Cubic AgCo4MnTe8 from first principles

AgCo4MnTe8 was modelled from AgCr4MnSe8 (F-43m; itself a constructed crystal) by replacing Cr by Co, then replacing Se by Te.

The geometry is from r2SCAN (VASP, 500 eV cutoff) under symmetry constraints. Single-point runs followed with the hybrid sX-LDA (VASP). Values from PBEsol (VASP) follow a separate relaxation.

Computing times, on virtual CPUs of a shared Intel Xeon server
Method | k-points | One run
r2SCAN (VASP) | 6×6×6 | not given
r2SCAN (GPAW) | 6×6×6 | 12 min on 8 CPUs
PBEsol (VASP) | 6×6×6 | not given
sX-LDA (VASP) | 3×3×3 | not given
PBEsol+DMFT (w2dynamics) | 6×6×6 | not given
One run is the wall time to compute the 14-atom cell from scratch, at fixed geometry with those k-points, plus any analysis of its bands, orbitals and charges, which differs between methods. DMFT's k-points and times are for primitive cells, which can have fewer atoms, and one run covers its bands and all the iterations of its loop.

r2SCAN tends to overstate a metal's moments. The formation energy's elemental references include antiferromagnetic fcc Mn. sX-LDA is the LDA with full exact exchange under Thomas-Fermi (exponential) screening. This is VASP's form of it, with one range for all crystals, so its errors needn't be those of other published forms. The density of states is a broadened average over interpolated bands, and can be 20% or more from the value at the Fermi level itself. The spins were started parallel, and another order may lie lower.

data_AgCo4MnTe8
_symmetry_space_group_name_H-M 'F-43m'
_symmetry_Int_Tables_number 216
_cell_length_a 10.953
_cell_length_b 10.953
_cell_length_c 10.953
_cell_angle_alpha 90
_cell_angle_beta 90
_cell_angle_gamma 90
loop_
_atom_site_label
_atom_site_fract_x
_atom_site_fract_y
_atom_site_fract_z
Co1 0.126 0.126 0.626
Mn1 0.25 0.25 0.25
Te1 0.1104 0.1104 0.3896
Te2 0.1425 0.1425 0.8575
Ag1 0 0 0

Property | Method and value
Formation energy (eV/atom) | r2SCAN gives −0.197, PBEsol gives −0.151
Spin moment per atom (μB) | r2SCAN gives 0.29, sX-LDA gives 0.36, PBEsol gives 0.28
Volume per atom (Å³) | r2SCAN gives 23.46, PBEsol gives 22.28
Density of states within 0.4 eV of E_F (states/eV per atom) | r2SCAN gives 0.30, PBEsol gives 0.43

It has no band gap in r2SCAN, and the states at the Fermi level are mainly Te p and Co d. r2SCAN-L in the program VASP has no result, as it failed a test of convergence. Dynamical mean-field theory (PBEsol+DMFT in w2dynamics; U = 7.3 eV and J = 0.88 eV on Co d; U = 6 eV and J = 0.76 eV on Mn d; a static U of 2 eV on Te p) describes the paramagnet at 600 K. Such results depend on U and J, and some true Mott insulators stay metals. The paramagnet is a bad metal, in which d electrons of Mn scatter too strongly to form quasiparticles, so it has no mass enhancement. It has unscreened d moments of up to 3.9 μB.

At 0 K, the machine-learned potential MACE-MPA-0 finds no imaginary vibration at the zone centre.